Relaxed point defects in Ca2MgO3 (P-3m1)

Each is one defect in a periodic cell, named by the atoms that it adds and removes. Nearby atoms may have rearranged, and its site needn't be the most stable one. Unless it was free, the lattice is the bulk crystal's, which may come from another functional.

S in place of one O atom (Ca18Mg9O26S), loosely relaxed in r2SCAN:
54
Lattice="-9.7709 0 0 -4.8854 -8.4618 0 -4.8854 2.8206 7.999" pbc="T T T"
Mg -11.598 -8.345 0.031
Mg -7.937 -8.348 0.032
Mg -9.767 -5.64 0.01
Mg -4.888 -3.055 0.033
Mg -11.394 -2.822 0.011
Mg -8.143 -2.822 0.01
O -13.045 -7.51 1.176
O -6.49 -7.509 1.175
O -9.768 -7.421 1.219
O -11.395 -4.699 1.166
O -8.143 -4.7 1.166
O -4.883 -4.725 1.178
O -9.767 -1.884 1.166
O -6.598 -1.932 1.218
O -3.165 -1.927 1.22
Ca -4.884 -0.938 2.47
Ca -14.652 -6.583 2.595
Ca -11.388 -6.561 2.589
Ca -8.15 -6.563 2.589
Ca -13.003 -3.761 2.589
Ca -9.771 -3.76 2.579
Ca -6.533 -3.762 2.589
Ca -11.383 -0.956 2.591
Ca -8.152 -0.957 2.589
O -13.018 -5.637 3.993
O -9.767 -5.633 4.009
O -6.518 -5.637 3.992
O -11.389 -2.824 4.01
O -8.147 -2.825 4.008
O -4.882 -2.788 3.957
O -9.767 -0.008 3.994
O -6.481 -0.017 3.957
O -3.283 -0.017 3.957
Ca -14.652 -4.594 5.322
Ca -11.491 0.885 5.321
Ca -8.044 0.886 5.319
Ca -11.392 -4.699 5.407
Ca -8.143 -4.697 5.408
Ca -13.03 -1.876 5.4
Ca -9.767 -1.886 5.408
Ca -6.505 -1.876 5.4
Ca -4.882 0.931 5.399
O -9.769 -3.761 6.835
O -16.314 -3.724 6.834
O -12.991 -3.723 6.834
O -11.413 -0.986 6.833
O -8.126 -0.988 6.835
O -14.654 -0.94 6.822
O -13.073 1.892 6.834
O -6.461 1.891 6.835
S -9.768 1.88 6.933
Mg -11.41 -2.814 7.985
Mg -8.127 -2.812 7.984
Mg -4.883 2.806 7.986

S in place of one O atom (Ca18Mg9O26S, charge +2), loosely relaxed in r2SCAN:
54
Lattice="-9.7709 0 0 -4.8854 -8.4618 0 -4.8854 2.8206 7.999" pbc="T T T"
Mg -7.708 -8.384 0.002
Mg -11.383 -2.806 0.024
Mg -8.158 -2.804 0.023
Mg -9.77 -0.001 0
Mg -4.885 -3.088 0.063
O -9.763 -8.148 0.562
O -13.065 -7.496 1.213
O -6.472 -7.496 1.212
O -11.359 -4.762 1.157
O -8.182 -4.761 1.157
O -4.885 -4.72 1.205
O -9.77 -1.872 1.166
O -6.635 -1.921 1.23
O -3.136 -1.918 1.228
Ca -4.887 -1.021 2.548
Ca -14.655 -6.566 2.628
Ca -11.457 -6.545 2.637
Ca -8.082 -6.545 2.636
Ca -12.987 -3.759 2.593
Ca -9.771 -3.756 2.574
Ca -6.554 -3.76 2.594
Ca -11.359 -0.951 2.631
Ca -8.181 -0.95 2.631
O -9.769 -5.666 3.939
O -16.297 -5.639 4.025
O -13.014 -5.637 4.025
O -11.384 -2.814 4.014
O -8.157 -2.813 4.013
O -4.884 -2.792 3.967
O -6.495 0.015 3.954
O -3.273 0.018 3.953
O -9.771 0.057 4.1
Ca -14.655 -4.562 5.336
Ca -11.368 -4.668 5.393
Ca -8.17 -4.666 5.393
Ca -13.006 -1.856 5.398
Ca -9.769 -1.873 5.429
Ca -6.534 -1.857 5.399
Ca -11.494 0.921 5.38
Ca -8.046 0.923 5.38
Ca -4.885 0.942 5.388
O -16.325 -3.722 6.844
O -12.983 -3.719 6.842
O -14.655 -0.914 6.806
O -13.101 1.908 6.824
O -6.442 1.908 6.825
O -9.77 -3.752 6.857
O -11.391 -0.927 6.858
O -8.147 -0.927 6.859
S -9.774 2.047 7.224
Mg -14.654 -2.646 7.889
Mg -16.719 -5.561 7.997
Mg -11.4 -2.804 7.996
Mg -8.14 -2.803 7.996

S in place of one O atom (Ca18Mg9O26S, charge +4), loosely relaxed in r2SCAN:
54
Lattice="-9.7709 0 0 -4.8854 -8.4618 0 -4.8854 2.8206 7.999" pbc="T T T"
Mg -4.961 -8.356 0.086
Mg -7.925 -8.314 0.099
Mg -11.37 -7.395 0.319
O -6.516 -2.026 0.942
O -3.362 -1.845 1.001
O -11.394 -4.781 1.127
O -9.722 -1.897 1.094
O -13.053 -7.456 1.202
O -6.466 -7.503 1.211
O -9.677 -7.438 1.197
O -8.113 -4.704 1.152
O -4.875 -4.727 1.172
Ca -11.38 -1.005 2.517
Ca -14.62 -6.564 2.622
Ca -8.111 -6.548 2.617
Ca -13.004 -3.758 2.566
Ca -9.759 -3.773 2.586
Ca -6.499 -3.846 2.624
Ca -8.143 -0.931 2.556
Ca -4.85 -0.909 2.563
Ca -11.372 -6.463 2.79
O -11.39 -2.838 3.946
O -8.092 -2.839 3.933
O -4.884 -2.818 3.924
O -3.272 -0.047 3.933
O -9.696 -0.047 3.951
O -6.49 0.033 3.968
O -16.239 -5.689 4.086
O -13.039 -5.628 4.086
O -9.706 -5.639 4.079
Ca -11.383 0.724 5.146
Ca -14.64 -4.598 5.35
Ca -9.742 -1.953 5.336
Ca -13.001 -1.927 5.35
Ca -6.5 -1.84 5.345
Ca -11.365 -4.683 5.449
Ca -8.095 -4.667 5.398
Ca -8.065 0.902 5.363
Ca -4.863 0.914 5.398
O -16.251 -3.629 6.716
O -14.63 -0.958 6.795
O -11.36 -1.031 6.801
O -8.161 -0.938 6.79
O -6.488 1.894 6.84
O -13.024 -3.798 6.856
O -9.716 -3.793 6.862
O -12.742 1.609 6.9
S -11.31 1.707 7.631
Mg -6.508 0 7.94
Mg -11.369 -2.826 7.997
Mg -14.512 -2.699 7.968
Mg -8.244 -2.705 7.971
Mg -13.174 -0.261 7.978
Mg -9.665 -0.337 7.978

S in place of one O atom (Ca18Mg9O26S, charge +1, atomic moments summing to 0.8 μB), loosely relaxed in r2SCAN:
54
Lattice="-9.7709 0 0 -4.8854 -8.4618 0 -4.8854 2.8206 7.999" pbc="T T T"
Mg -11.663 -8.311 0.019
Mg -7.863 -8.28 0.01
Mg -9.767 -5.624 0.003
Mg -4.908 -3.15 0.008
Mg -8.155 -2.83 0.004
O -3.215 -1.897 1.145
O -13.056 -7.504 1.188
O -6.472 -7.498 1.187
O -9.755 -7.443 1.191
O -11.405 -4.694 1.161
O -8.138 -4.704 1.161
O -4.884 -4.744 1.187
O -9.78 -1.877 1.162
O -6.578 -1.932 1.195
Ca -4.899 -0.932 2.49
Ca -14.652 -6.582 2.614
Ca -11.392 -6.558 2.59
Ca -8.139 -6.554 2.596
Ca -13.012 -3.772 2.59
Ca -9.769 -3.761 2.568
Ca -6.535 -3.775 2.596
Ca -8.157 -0.956 2.591
Ca -11.378 -0.944 2.592
O -16.271 -5.649 4.035
O -13.026 -5.636 4.017
O -9.766 -5.639 3.993
O -11.403 -2.816 3.98
O -8.142 -2.824 3.994
O -4.881 -2.796 3.955
O -9.773 0 4.02
O -6.488 -0.013 3.96
O -3.274 -0.013 3.956
Ca -14.647 -4.581 5.335
Ca -11.498 0.876 5.335
Ca -8.033 0.88 5.331
Ca -11.374 -4.69 5.391
Ca -8.151 -4.694 5.4
Ca -13.03 -1.877 5.399
Ca -9.767 -1.905 5.392
Ca -6.506 -1.882 5.4
Ca -4.879 0.937 5.399
O -9.767 -3.762 6.839
O -16.309 -3.738 6.837
O -12.987 -3.731 6.828
O -11.405 -0.988 6.829
O -8.137 -0.985 6.828
O -14.655 -0.939 6.822
O -13.06 1.893 6.837
O -6.469 1.902 6.828
S -9.752 1.872 7.074
Mg -11.403 -2.818 7.985
Mg -8.131 -2.818 7.983
Mg -16.264 -0.01 7.984
Mg -4.88 2.813 7.985

S in place of one O atom (Ca18Mg9O26S, charge +3, atomic moments summing to 0.8 μB), loosely relaxed in r2SCAN:
54
Lattice="-9.7709 0 0 -4.8854 -8.4618 0 -4.8854 2.8206 7.999" pbc="T T T"
Mg -6.502 -5.63 0.004
Mg -3.27 -5.637 0.005
Mg -8.167 -2.809 0.003
Mg -4.906 -3.169 0.063
O -9.761 -8.062 0.665
O -11.374 -4.752 1.144
O -8.174 -4.755 1.146
O -13.077 -7.494 1.215
O -6.456 -7.488 1.215
O -4.887 -4.745 1.216
O -9.78 -1.873 1.153
O -6.591 -1.917 1.194
O -3.201 -1.899 1.158
Ca -14.653 -6.576 2.642
Ca -11.457 -6.549 2.63
Ca -8.079 -6.546 2.633
Ca -12.998 -3.78 2.596
Ca -9.771 -3.757 2.563
Ca -6.552 -3.778 2.602
Ca -4.901 -1.023 2.605
Ca -11.355 -0.938 2.626
Ca -8.185 -0.949 2.628
O -9.768 -5.671 3.924
O -3.273 0.007 3.947
O -16.287 -5.645 4.046
O -13.017 -5.64 4.037
O -11.399 -2.81 3.981
O -8.149 -2.816 3.997
O -4.885 -2.809 3.984
O -6.5 0.006 3.956
O -9.773 0.047 4.091
Ca -14.651 -4.578 5.331
Ca -11.35 -4.666 5.365
Ca -8.18 -4.671 5.376
Ca -13 -1.861 5.4
Ca -9.771 -1.882 5.406
Ca -6.544 -1.866 5.407
Ca -11.498 0.912 5.372
Ca -8.041 0.918 5.372
Ca -4.883 0.946 5.383
O -12.985 -3.742 6.843
O -14.657 -0.916 6.799
O -13.088 1.901 6.82
O -6.442 1.911 6.814
O -16.31 -3.762 6.852
O -9.768 -3.75 6.854
O -11.377 -0.915 6.853
O -8.173 -0.91 6.856
S -9.741 2.101 7.435
Mg -14.654 -2.633 7.895
Mg -16.76 -5.517 7.977
Mg -12.534 -5.481 7.954
Mg -16.255 0.012 7.987
Mg -14.651 2.818 7.994
